Relaxed point defects in ZnBeSe2 (Pm)

Each is one defect in a periodic cell, named by the atoms that it adds and removes. Nearby atoms may have rearranged, and its site needn't be the most stable one. Unless it was free, the lattice is the bulk crystal's, which may come from another functional.

One interstitial Se atom (Be48Se97Zn48, charge -2), loosely relaxed in r2SCAN:
193
Lattice="0 7.6095 -6.2796 0 -7.6095 -6.2796 -39.9252 0 0" pbc="T T T"
Be -32.407 -0.001 -12.535
Zn -25.949 -0.002 -12.529
Zn -39.35 0.061 -12.476
Se -7.178 -0.218 -10.658
Se -12.867 -0.008 -10.358
Se -29.051 -1.902 -10.279
Se -22.902 -1.902 -10.291
Se -19.432 0.002 -10.325
Se -29.052 1.901 -10.278
Se -22.903 1.901 -10.29
Se -9.876 -2.021 -10.157
Se -32.52 -0.006 -10.243
Se -35.509 -1.953 -10.078
Se -16.377 -1.909 -10.115
Se -2.872 -1.893 -10.064
Se -38.99 -0.137 -10.091
Se -25.974 -0.001 -10.077
Se -35.546 1.899 -10.073
Se -16.376 1.901 -10.114
Se -9.796 1.91 -10.12
Se -5.137 1.886 -10.092
Se -2.079 1.9 -10.078
Be -7.336 1.908 -9.701
Be -7.688 -1.997 -9.621
Be -10.783 -0.006 -9.489
Zn -30.251 -3.809 -9.369
Zn -4.273 -3.801 -9.413
Be -33.446 -1.927 -9.381
Be -27.025 -1.904 -9.398
Zn -20.611 -1.897 -9.414
Zn -14.003 -1.909 -9.434
Zn -30.266 0 -9.373
Be -23.84 -0.001 -9.441
Be -17.381 -0.003 -9.433
Be -33.473 1.9 -9.383
Be -27.025 1.901 -9.4
Zn -20.608 1.902 -9.415
Zn -13.994 1.903 -9.443
Zn -30.265 3.804 -9.373
Zn -36.885 -3.808 -9.316
Zn -0.572 -1.9 -9.305
Zn -36.752 -0.056 -9.31
Zn -3.723 0.213 -9.273
Zn -3.74 3.576 -9.275
Zn -36.751 3.855 -9.311
Zn -39.862 1.901 -9.227
Se -7.421 -1.822 -7.355
Se -7.422 5.628 -7.357
Se -7.413 -5.701 -7.292
Se -7.355 1.905 -7.304
Se -17.504 -3.805 -7.181
Se -10.898 -3.815 -7.206
Se -17.504 -0.002 -7.183
Se -10.913 0.003 -7.231
Se -23.679 3.803 -7.15
Se -17.504 3.806 -7.183
Se -10.912 3.808 -7.227
Se -33.355 -5.709 -7.097
Se -27.158 -5.708 -7.146
Se -23.68 -3.807 -7.15
Se -33.344 -1.908 -7.099
Se -27.161 -1.904 -7.145
Se -23.678 -0.001 -7.149
Se -33.354 1.901 -7.098
Se -27.158 1.902 -7.147
Se -33.345 5.708 -7.098
Se -27.161 5.706 -7.145
Se -20.603 -5.708 -6.962
Se -13.982 -5.707 -6.99
Se -4.364 -3.784 -6.991
Se -20.608 -1.903 -6.963
Se -13.975 -1.902 -7.003
Se -20.604 1.902 -6.963
Se -13.979 1.903 -7.011
Se -20.608 5.706 -6.963
Se -13.975 5.709 -7.002
Se -0.732 -5.709 -6.921
Se -36.954 -3.805 -6.92
Se -30.253 -3.809 -6.917
Se -0.657 -1.912 -6.907
Se -36.936 -0.009 -6.915
Se -30.256 0 -6.92
Se -4.218 -0.011 -6.926
Se -0.559 1.901 -6.895
Se -36.934 3.808 -6.916
Se -30.255 3.801 -6.92
Se -4.22 3.815 -6.928
Se -0.657 5.711 -6.908
Be -6.567 -3.702 -6.421
Be -6.419 0.034 -6.43
Zn -9.618 1.905 -6.389
Be -6.419 3.776 -6.428
Be -22.724 -5.708 -6.301
Zn -16.276 -5.708 -6.265
Zn -9.631 -5.708 -6.259
Be -32.406 -3.808 -6.254
Be -19.528 -3.804 -6.298
Be -12.905 -3.803 -6.32
Be -29.206 -1.903 -6.251
Be -22.728 -1.905 -6.302
Zn -16.27 -1.902 -6.27
Zn -9.631 -1.895 -6.329
Be -32.407 0 -6.256
Be -19.53 -0.002 -6.299
Be -12.913 0.008 -6.324
Be -29.201 1.9 -6.251
Be -22.725 1.902 -6.301
Zn -16.271 1.902 -6.276
Be -32.406 3.801 -6.256
Be -19.529 3.805 -6.299
Be -12.913 3.799 -6.325
Be -29.205 5.705 -6.251
Be -22.728 5.706 -6.302
Zn -16.27 5.707 -6.269
Zn -9.629 5.708 -6.323
Zn -35.681 -5.709 -6.221
Be -29.201 -5.709 -6.249
Zn -39.349 -3.871 -6.197
Zn -25.95 -3.805 -6.249
Zn -3.039 -1.96 -6.181
Zn -35.666 -1.914 -6.215
Zn -39.301 -0.027 -6.153
Zn -25.949 -0.001 -6.25
Zn -35.674 1.899 -6.209
Zn -2.974 1.903 -6.183
Zn -39.299 3.826 -6.153
Zn -25.95 3.805 -6.249
Zn -35.667 5.714 -6.216
Zn -3.04 5.764 -6.183
Zn -3.481 -5.707 -5.816
Se -7.134 -3.57 -4.355
Se -12.869 -3.793 -4.079
Se -12.895 0.031 -4.074
Se -6.562 0.038 -4.122
Se -12.9 3.773 -4.076
Se -6.564 3.777 -4.12
Se -32.52 -3.803 -3.962
Se -19.432 -3.808 -4.046
Se -29.05 -1.905 -4
Se -22.903 -1.905 -4.011
Se -32.505 0.014 -3.963
Se -19.444 -0.005 -4.046
Se -29.042 1.901 -4.001
Se -22.903 1.901 -4.011
Se -32.504 3.786 -3.963
Se -19.445 3.807 -4.046
Se -9.873 -1.789 -3.883
Se -9.72 1.906 -3.912
Se -25.974 -3.807 -3.796
Se -38.991 -3.671 -3.811
Se -35.509 -1.857 -3.797
Se -16.38 -1.897 -3.836
Se -2.881 -1.924 -3.783
Se -39.175 -0.002 -3.767
Se -25.971 -0.002 -3.796
Se -35.576 1.9 -3.789
Se -16.404 1.903 -3.843
Se -2.876 1.903 -3.783
Se -39.174 3.801 -3.767
Se -25.972 3.804 -3.796
Be -7.691 -1.795 -3.341
Be -7.537 1.907 -3.267
Be -23.84 -3.806 -3.162
Be -17.381 -3.804 -3.154
Be -10.788 -3.793 -3.206
Zn -14.006 -1.894 -3.154
Be -23.838 -0.002 -3.161
Be -17.397 -0.002 -3.154
Be -10.83 0.065 -3.185
Be -10.838 3.74 -3.18
Be -23.838 3.805 -3.162
Be -17.397 3.806 -3.153
Be -33.446 -1.883 -3.101
Be -27.024 -1.904 -3.119
Zn -20.611 -1.909 -3.135
Zn -30.252 0.003 -3.09
Zn -4.272 -0.006 -3.138
Be -33.49 1.9 -3.1
Be -27.019 1.901 -3.119
Zn -20.61 1.901 -3.135
Zn -14.059 1.902 -3.138
Zn -0.578 -1.909 -3.027
Zn -36.886 -0.003 -3.036
Zn -0.557 1.9 -3.002
Se -23.679 0 -0.869
Se -17.505 -0.002 -0.902
Se -10.898 0.011 -0.93
Se -4.364 -0.021 -0.713
Se -36.954 -0.004 -0.64
Se -30.254 0 -0.637
Be -6.567 -0.097 -0.15
Be -19.529 -0.002 -0.018
Be -12.904 0 -0.04

One interstitial Se atom (Be48Se97Zn48, charge -1, atomic moments summing to 0.7 μB), loosely relaxed in r2SCAN:
193
Lattice="0 7.6095 -6.2796 0 -7.6095 -6.2796 -39.9252 0 0" pbc="T T T"
Zn -39.335 -0.007 -12.494
Be -32.42 -0.005 -12.542
Zn -25.957 0.001 -12.529
Se -7.301 -0.253 -10.689
Se -12.792 0.023 -10.35
Se -29.068 -1.903 -10.281
Se -22.898 -1.896 -10.293
Se -32.543 -0.011 -10.25
Se -19.415 0.009 -10.326
Se -29.067 1.901 -10.28
Se -22.897 1.908 -10.291
Se -5.336 1.42 -10.18
Se -9.821 -2.002 -10.114
Se -35.56 -1.943 -10.088
Se -16.333 -1.89 -10.112
Se -2.862 -1.949 -10.117
Se -39.091 -0.109 -10.098
Se -25.977 0.001 -10.076
Se -35.583 1.888 -10.084
Se -16.339 1.911 -10.115
Se -9.698 1.997 -10.107
Se -2.359 2.007 -10.06
Be -7.633 -2.044 -9.524
Be -10.726 0.037 -9.466
Be -7.396 2.021 -9.529
Zn -4.316 3.637 -9.479
Zn -30.277 -3.809 -9.376
Zn -4.245 -3.812 -9.373
Be -33.478 -1.923 -9.391
Be -27.033 -1.902 -9.401
Zn -20.608 -1.891 -9.417
Zn -13.969 -1.881 -9.431
Zn -30.28 -0.001 -9.376
Be -23.839 0.005 -9.44
Be -17.369 0.009 -9.437
Be -33.492 1.891 -9.393
Be -27.031 1.903 -9.401
Zn -20.606 1.911 -9.418
Zn -13.979 1.916 -9.434
Zn -30.284 3.803 -9.378
Zn -36.881 -3.826 -9.344
Zn -0.563 -1.95 -9.336
Zn -36.818 -0.047 -9.328
Zn -0.148 1.9 -9.285
Zn -36.789 3.834 -9.326
Zn -3.665 0.1 -9.224
Se -7.37 -1.859 -7.261
Se -7.414 5.659 -7.315
Se -7.373 -5.663 -7.227
Se -17.483 -3.792 -7.185
Se -10.886 -3.803 -7.19
Se -17.488 0.012 -7.186
Se -10.871 0.03 -7.214
Se -7.373 1.917 -7.218
Se -17.483 3.819 -7.185
Se -10.887 3.832 -7.205
Se -33.38 -5.715 -7.107
Se -27.169 -5.707 -7.148
Se -23.682 -3.8 -7.148
Se -33.372 -1.911 -7.108
Se -27.17 -1.901 -7.147
Se -23.681 0.006 -7.148
Se -33.38 1.895 -7.108
Se -27.17 1.903 -7.148
Se -23.682 3.811 -7.147
Se -33.372 5.702 -7.107
Se -27.169 5.708 -7.147
Se -20.594 -5.698 -6.965
Se -13.955 -5.692 -6.987
Se -0.681 -5.73 -6.962
Se -4.298 -3.832 -6.956
Se -20.595 -1.895 -6.964
Se -13.95 -1.883 -6.996
Se -20.595 1.911 -6.965
Se -13.956 1.916 -7
Se -4.29 3.776 -7.022
Se -20.595 5.714 -6.964
Se -13.952 5.727 -6.99
Se -36.966 -3.815 -6.947
Se -30.274 -3.808 -6.921
Se -0.667 -1.939 -6.935
Se -36.969 -0.013 -6.932
Se -30.272 -0.001 -6.921
Se -4.216 -0.036 -6.896
Se -0.601 1.88 -6.919
Se -36.961 3.8 -6.933
Se -30.275 3.802 -6.923
Se -0.679 5.681 -6.936
Be -6.403 0.04 -6.382
Be -6.416 3.796 -6.374
Be -29.213 -5.708 -6.251
Be -22.725 -5.701 -6.304
Zn -16.272 -5.697 -6.269
Zn -9.62 -5.683 -6.265
Be -32.422 -3.812 -6.261
Be -19.521 -3.796 -6.299
Be -12.905 -3.786 -6.305
Be -6.453 -3.727 -6.323
Be -29.214 -1.904 -6.253
Be -22.726 -1.897 -6.305
Zn -16.269 -1.887 -6.273
Zn -9.637 -1.881 -6.345
Be -32.419 -0.004 -6.264
Be -19.525 0.008 -6.299
Be -12.898 0.021 -6.319
Be -29.213 1.902 -6.253
Be -22.726 1.909 -6.303
Zn -16.272 1.913 -6.275
Zn -9.636 1.933 -6.322
Be -32.422 3.796 -6.261
Be -19.522 3.813 -6.299
Be -12.907 3.817 -6.316
Be -29.214 5.705 -6.253
Be -22.726 5.714 -6.304
Zn -16.27 5.723 -6.268
Zn -9.63 5.725 -6.291
Zn -3.052 5.699 -6.25
Zn -35.688 -5.719 -6.229
Zn -39.315 -3.856 -6.204
Zn -25.958 -3.804 -6.25
Zn -3 -1.965 -6.157
Zn -35.679 -1.915 -6.229
Zn -39.309 -0.046 -6.18
Zn -25.957 0.002 -6.25
Zn -35.684 1.893 -6.224
Zn -2.98 1.916 -6.225
Zn -39.304 3.801 -6.184
Zn -25.958 3.805 -6.25
Zn -35.679 5.706 -6.228
Zn -3.056 -5.755 -6.088
Se -12.826 -3.773 -4.06
Se -6.699 -3.485 -4.116
Se -12.822 0.033 -4.067
Se -6.542 0.092 -4.078
Se -12.86 3.788 -4.067
Se -6.527 3.789 -4.07
Se -32.548 -3.81 -3.97
Se -19.414 -3.797 -4.045
Se -29.067 -1.905 -4.001
Se -22.898 -1.899 -4.013
Se -32.53 0.001 -3.971
Se -19.425 0.006 -4.046
Se -29.06 1.902 -4.002
Se -22.898 1.907 -4.012
Se -32.541 3.787 -3.969
Se -19.418 3.818 -4.045
Se -9.766 -1.819 -3.892
Se -9.693 1.92 -3.865
Se -25.977 -3.803 -3.797
Se -39.054 -3.721 -3.817
Se -2.946 -1.978 -3.775
Se -35.552 -1.877 -3.811
Se -16.349 -1.889 -3.837
Se -39.221 -0.046 -3.789
Se -25.976 0.002 -3.796
Se -35.597 1.881 -3.805
Se -16.366 1.909 -3.84
Se -2.901 1.894 -3.815
Se -39.182 3.768 -3.794
Se -25.974 3.808 -3.797
Be -7.624 -1.734 -3.286
Be -23.84 -3.8 -3.16
Be -17.368 -3.796 -3.156
Be -10.763 -3.755 -3.182
Be -23.839 0.003 -3.161
Be -17.382 0.007 -3.157
Be -10.767 0.047 -3.176
Be -7.519 1.945 -3.219
Be -23.838 3.81 -3.161
Be -17.373 3.819 -3.156
Be -10.826 3.752 -3.157
Zn -0.625 -1.954 -3.057
Be -33.472 -1.893 -3.111
Be -27.032 -1.902 -3.121
Zn -20.61 -1.898 -3.137
Zn -13.996 -1.872 -3.144
Zn -36.908 -0.015 -3.067
Zn -30.269 0.001 -3.093
Zn -4.242 -0.031 -3.136
Be -33.501 1.888 -3.11
Be -27.028 1.905 -3.121
Zn -20.607 1.913 -3.138
Zn -14.028 1.903 -3.138
Zn -0.575 1.872 -3.069
Se -23.681 0.006 -0.868
Se -17.489 0.011 -0.905
Se -10.861 0.03 -0.913
Se -36.979 -0.012 -0.666
Se -4.331 -0.016 -0.705
Se -30.272 -0.001 -0.639
Be -6.527 -0.066 -0.16
Be -19.525 0.009 -0.019
Be -12.891 0.019 -0.036

One interstitial Zn atom (Be48Se96Zn49, charge +2), relaxed in r2SCAN:
193
Lattice="0 7.6095 -6.2796 0 -7.6095 -6.2796 -39.9252 0 0" pbc="T T T"
Zn -25.94 0 -12.548
Zn -1.574 -0.001 -11.354
Se -29.071 -1.9 -10.318
Se -22.887 -1.902 -10.3
Se -32.567 0.001 -10.294
Se -19.398 0 -10.323
Se -12.775 0 -10.323
Se -6.554 -0.001 -10.316
Se -29.071 1.902 -10.318
Se -22.887 1.903 -10.3
Se -2.896 -1.867 -10.15
Se -2.895 1.865 -10.151
Se -35.621 -1.929 -10.139
Se -16.315 -1.903 -10.108
Se -9.653 -1.903 -10.114
Se -39.271 0.001 -10.115
Se -25.973 0.001 -10.096
Se -35.621 1.931 -10.138
Se -16.316 1.902 -10.108
Se -9.654 1.901 -10.113
Be -7.548 -1.899 -9.453
Be -23.825 0 -9.45
Be -7.548 1.897 -9.453
Zn -36.87 -3.823 -9.367
Zn -30.234 -3.804 -9.407
Be -33.465 -1.908 -9.443
Be -27.014 -1.901 -9.422
Zn -20.604 -1.902 -9.414
Zn -14 -1.903 -9.4
Zn -36.731 0.001 -9.35
Zn -30.242 0.001 -9.409
Be -17.367 0 -9.432
Be -10.75 -0.001 -9.442
Zn -4.351 0 -9.373
Be -33.465 1.91 -9.443
Be -27.013 1.902 -9.422
Zn -20.604 1.902 -9.414
Zn -14.001 1.903 -9.4
Zn -36.87 3.824 -9.367
Zn -30.234 3.806 -9.407
Zn -0.545 -1.987 -9.295
Zn -0.544 1.988 -9.295
Se -33.378 -5.701 -7.162
Se -27.172 -5.707 -7.172
Se -7.362 -5.708 -7.174
Se -23.674 -3.804 -7.16
Se -17.469 -3.805 -7.185
Se -10.851 -3.805 -7.191
Se -33.392 -1.903 -7.162
Se -27.171 -1.901 -7.172
Se -7.374 -1.896 -7.172
Se -23.673 0 -7.16
Se -17.468 0 -7.185
Se -10.855 -0.001 -7.193
Se -33.392 1.904 -7.162
Se -27.171 1.902 -7.172
Se -7.374 1.894 -7.172
Se -23.674 3.805 -7.16
Se -17.469 3.805 -7.185
Se -10.851 3.802 -7.191
Se -33.378 5.702 -7.162
Se -27.172 5.707 -7.172
Se -7.361 5.706 -7.174
Se -20.583 -5.707 -6.962
Se -13.934 -5.709 -6.965
Se -37.01 -3.807 -6.976
Se -30.279 -3.801 -6.959
Se -4.325 -3.736 -7.036
Se -20.583 -1.903 -6.962
Se -13.935 -1.903 -6.965
Se -37.007 0.001 -6.989
Se -30.288 0.001 -6.96
Se -4.306 -0.001 -6.979
Se -20.583 1.903 -6.962
Se -13.935 1.902 -6.965
Se -4.325 3.734 -7.036
Se -37.01 3.807 -6.976
Se -30.28 3.802 -6.959
Se -20.583 5.707 -6.962
Se -13.935 5.707 -6.965
Se -0.697 -5.737 -6.939
Se -0.691 -1.91 -6.935
Se -0.691 1.912 -6.935
Se -0.698 5.737 -6.939
Zn -35.616 -5.664 -6.279
Be -29.197 -5.706 -6.287
Be -22.722 -5.707 -6.309
Zn -16.294 -5.708 -6.26
Zn -9.693 -5.707 -6.283
Zn -3.126 -5.628 -6.33
Be -32.393 -3.801 -6.303
Zn -25.94 -3.804 -6.269
Be -19.524 -3.805 -6.294
Be -12.917 -3.806 -6.292
Be -6.476 -3.796 -6.332
Zn -35.644 -1.906 -6.291
Be -29.197 -1.899 -6.287
Be -22.722 -1.902 -6.309
Zn -16.294 -1.903 -6.261
Zn -9.697 -1.901 -6.28
Be -32.403 0.001 -6.301
Zn -25.939 0 -6.268
Be -19.524 0 -6.295
Be -12.918 -0.001 -6.291
Be -6.461 -0.001 -6.313
Zn -35.644 1.907 -6.291
Be -29.197 1.901 -6.287
Be -22.722 1.903 -6.309
Zn -16.294 1.903 -6.261
Zn -9.697 1.898 -6.279
Be -32.393 3.802 -6.303
Zn -25.94 3.805 -6.269
Be -19.524 3.805 -6.294
Be -12.917 3.805 -6.292
Be -6.476 3.794 -6.332
Zn -3.127 5.625 -6.33
Zn -35.616 5.665 -6.279
Be -29.197 5.707 -6.287
Be -22.722 5.707 -6.309
Zn -16.294 5.707 -6.261
Zn -9.693 5.705 -6.284
Zn -39.288 -3.796 -6.204
Zn -3.018 -1.881 -6.241
Zn -39.297 0.001 -6.233
Zn -3.018 1.879 -6.242
Zn -39.288 3.797 -6.204
Se -32.555 -3.802 -4.017
Se -19.398 -3.805 -4.043
Se -12.773 -3.805 -4.044
Se -6.551 -3.815 -4.047
Se -29.07 -1.901 -4.038
Se -22.887 -1.902 -4.02
Se -32.558 0.001 -4.015
Se -19.399 0 -4.044
Se -12.773 -0.001 -4.043
Se -6.547 -0.001 -4.031
Se -29.07 1.903 -4.038
Se -22.887 1.903 -4.02
Se -32.555 3.803 -4.017
Se -19.398 3.805 -4.043
Se -12.773 3.805 -4.044
Se -6.551 3.813 -4.047
Se -35.614 -1.908 -3.868
Se -35.614 1.909 -3.869
Se -39.229 -3.766 -3.807
Se -25.975 -3.805 -3.817
Se -16.314 -1.902 -3.828
Se -9.65 -1.904 -3.832
Se -2.926 -1.907 -3.837
Se -39.224 0.001 -3.825
Se -25.973 0.001 -3.816
Se -16.314 1.902 -3.828
Se -9.65 1.903 -3.831
Se -2.926 1.906 -3.838
Se -39.229 3.767 -3.807
Se -25.975 3.806 -3.817
Be -23.826 -3.804 -3.171
Be -17.366 -3.804 -3.153
Be -10.749 -3.805 -3.161
Zn -4.328 -3.737 -3.168
Be -33.469 -1.901 -3.168
Be -7.541 -1.899 -3.178
Zn -36.852 0.001 -3.154
Be -23.825 0 -3.17
Be -17.367 0 -3.152
Be -10.748 -0.001 -3.162
Zn -4.291 0 -3.178
Be -33.47 1.903 -3.168
Be -7.541 1.897 -3.178
Zn -4.328 3.735 -3.168
Be -23.826 3.805 -3.171
Be -17.366 3.804 -3.153
Be -10.749 3.804 -3.161
Be -27.013 -1.901 -3.143
Zn -20.604 -1.902 -3.135
Zn -13.999 -1.903 -3.12
Zn -0.608 -1.87 -3.107
Zn -30.238 0.001 -3.129
Be -27.013 1.903 -3.143
Zn -20.604 1.902 -3.135
Zn -13.999 1.903 -3.12
Zn -0.608 1.872 -3.106
Se -23.674 0 -0.88
Se -17.468 0 -0.905
Se -10.85 -0.001 -0.913
Se -36.882 0.001 -0.74
Se -30.284 0.001 -0.679
Se -4.309 -0.001 -0.73
Zn -39.101 0 -0.044
Be -32.398 0.001 -0.02
Be -19.525 0 -0.015
Be -12.915 -0.001 -0.011
Be -6.467 -0.001 -0.039

One interstitial Zn atom (Be48Se96Zn49, charge +1, atomic moments summing to 0.7 μB), relaxed in r2SCAN:
193
Lattice="0 7.6095 -6.2796 0 -7.6095 -6.2796 -39.9252 0 0" pbc="T T T"
Zn -25.947 0 -12.55
Zn -1.636 -0.001 -11.345
Se -29.071 -1.901 -10.312
Se -22.887 -1.902 -10.298
Se -32.562 0.001 -10.292
Se -19.397 0 -10.323
Se -12.773 0 -10.324
Se -6.545 -0.001 -10.307
Se -29.071 1.901 -10.312
Se -22.888 1.903 -10.298
Se -35.61 -1.916 -10.138
Se -16.314 -1.903 -10.108
Se -9.655 -1.903 -10.109
Se -2.949 -1.949 -10.095
Se -39.211 0 -10.126
Se -25.974 0.001 -10.097
Se -35.61 1.917 -10.138
Se -16.315 1.902 -10.108
Se -9.655 1.902 -10.109
Se -2.949 1.948 -10.094
Be -23.831 0 -9.451
Zn -36.878 -3.811 -9.382
Zn -30.259 -3.805 -9.408
Be -33.483 -1.907 -9.441
Be -27.022 -1.901 -9.422
Zn -20.603 -1.902 -9.417
Zn -13.986 -1.902 -9.406
Be -7.53 -1.9 -9.449
Zn -36.805 0 -9.372
Zn -30.267 0 -9.408
Be -17.361 0 -9.431
Be -10.736 -0.001 -9.441
Zn -4.298 -0.001 -9.392
Be -33.483 1.908 -9.441
Be -27.022 1.903 -9.422
Zn -20.603 1.902 -9.417
Zn -13.986 1.902 -9.406
Be -7.531 1.899 -9.449
Zn -36.879 3.812 -9.382
Zn -30.259 3.806 -9.408
Zn -0.561 -1.952 -9.336
Zn -0.56 1.952 -9.336
Se -33.373 -5.703 -7.16
Se -27.172 -5.707 -7.169
Se -7.373 -5.706 -7.163
Se -23.672 -3.805 -7.159
Se -17.469 -3.805 -7.184
Se -10.854 -3.805 -7.189
Se -33.385 -1.901 -7.159
Se -27.172 -1.901 -7.169
Se -7.374 -1.899 -7.163
Se -23.672 0 -7.16
Se -17.47 0 -7.182
Se -10.859 -0.001 -7.19
Se -33.385 1.902 -7.158
Se -27.172 1.902 -7.169
Se -7.374 1.898 -7.163
Se -23.672 3.805 -7.159
Se -17.469 3.805 -7.183
Se -10.854 3.804 -7.189
Se -33.373 5.704 -7.161
Se -27.172 5.708 -7.169
Se -7.373 5.705 -7.162
Se -20.584 -5.707 -6.964
Se -13.935 -5.707 -6.97
Se -0.659 -5.687 -7.002
Se -36.987 -3.802 -6.987
Se -30.279 -3.803 -6.957
Se -4.323 -3.784 -6.988
Se -20.583 -1.903 -6.964
Se -13.936 -1.904 -6.97
Se -0.694 -1.898 -6.961
Se -36.992 0.001 -6.989
Se -30.283 0 -6.957
Se -4.31 -0.001 -6.983
Se -20.583 1.903 -6.964
Se -13.935 1.903 -6.97
Se -0.694 1.898 -6.961
Se -36.987 3.802 -6.988
Se -30.279 3.804 -6.957
Se -4.323 3.782 -6.989
Se -20.584 5.707 -6.964
Se -13.935 5.706 -6.97
Se -0.659 5.688 -7.002
Zn -35.63 -5.677 -6.279
Be -29.207 -5.707 -6.283
Be -22.722 -5.707 -6.309
Zn -16.282 -5.707 -6.262
Zn -9.677 -5.708 -6.283
Zn -3.054 -5.665 -6.282
Be -32.406 -3.801 -6.302
Zn -25.948 -3.804 -6.271
Be -19.521 -3.805 -6.295
Be -12.904 -3.805 -6.294
Be -6.456 -3.801 -6.309
Zn -35.655 -1.902 -6.284
Be -29.207 -1.901 -6.283
Be -22.722 -1.902 -6.309
Zn -16.282 -1.903 -6.262
Zn -9.676 -1.901 -6.284
Be -32.411 0.001 -6.302
Zn -25.946 0 -6.27
Be -19.523 0 -6.296
Be -12.908 -0.001 -6.294
Be -6.444 -0.001 -6.306
Zn -35.655 1.903 -6.284
Be -29.207 1.902 -6.283
Be -22.722 1.902 -6.309
Zn -16.282 1.902 -6.262
Zn -9.677 1.899 -6.284
Be -32.406 3.802 -6.302
Zn -25.948 3.805 -6.271
Be -19.522 3.805 -6.295
Be -12.904 3.804 -6.294
Be -6.456 3.799 -6.309
Zn -35.63 5.679 -6.279
Be -29.207 5.708 -6.283
Be -22.722 5.707 -6.309
Zn -16.282 5.707 -6.262
Zn -9.677 5.707 -6.283
Zn -3.054 5.663 -6.283
Zn -39.288 -3.785 -6.247
Zn -3.029 -1.894 -6.247
Zn -39.3 0 -6.243
Zn -3.029 1.893 -6.247
Zn -39.288 3.785 -6.246
Se -32.555 -3.802 -4.014
Se -19.398 -3.805 -4.043
Se -12.774 -3.805 -4.046
Se -6.562 -3.803 -4.027
Se -29.07 -1.899 -4.032
Se -22.887 -1.902 -4.019
Se -32.563 0.001 -4.014
Se -19.396 0 -4.044
Se -12.777 0 -4.045
Se -6.544 -0.001 -4.023
Se -29.071 1.9 -4.032
Se -22.887 1.903 -4.019
Se -32.555 3.803 -4.014
Se -19.398 3.805 -4.043
Se -12.774 3.805 -4.045
Se -6.562 3.802 -4.027
Se -39.217 -3.796 -3.85
Se -35.616 -1.905 -3.862
Se -35.615 1.905 -3.862
Se -25.975 -3.804 -3.819
Se -16.315 -1.903 -3.828
Se -9.657 -1.899 -3.831
Se -2.926 -1.904 -3.846
Se -39.223 0 -3.843
Se -25.974 0.001 -3.817
Se -16.315 1.903 -3.828
Se -9.657 1.898 -3.83
Se -2.925 1.903 -3.847
Se -39.217 3.796 -3.85
Se -25.975 3.805 -3.819
Be -23.832 -3.804 -3.171
Be -17.362 -3.805 -3.153
Be -10.737 -3.803 -3.161
Be -33.489 -1.903 -3.164
Be -7.533 -1.898 -3.172
Be -23.831 0 -3.171
Be -17.361 0 -3.152
Be -10.741 -0.001 -3.161
Zn -4.264 0 -3.166
Be -33.489 1.904 -3.164
Be -7.533 1.897 -3.172
Be -23.832 3.805 -3.171
Be -17.362 3.805 -3.153
Be -10.737 3.803 -3.161
Zn -4.321 -3.734 -3.123
Be -27.022 -1.901 -3.142
Zn -20.603 -1.902 -3.137
Zn -13.987 -1.903 -3.126
Zn -0.593 -1.9 -3.14
Zn -36.876 0.001 -3.133
Zn -30.269 0 -3.128
Be -27.022 1.902 -3.142
Zn -20.603 1.902 -3.138
Zn -13.987 1.903 -3.126
Zn -0.593 1.9 -3.139
Zn -4.321 3.732 -3.123
Se -23.673 0 -0.88
Se -17.469 0 -0.903
Se -10.858 0 -0.91
Se -36.911 0.001 -0.725
Se -30.282 0.001 -0.677
Se -4.319 -0.001 -0.728
Zn -39.184 0 -0.054
Be -32.409 0.001 -0.02
Be -19.522 0 -0.016
Be -12.907 -0.001 -0.014
Be -6.452 -0.001 -0.033
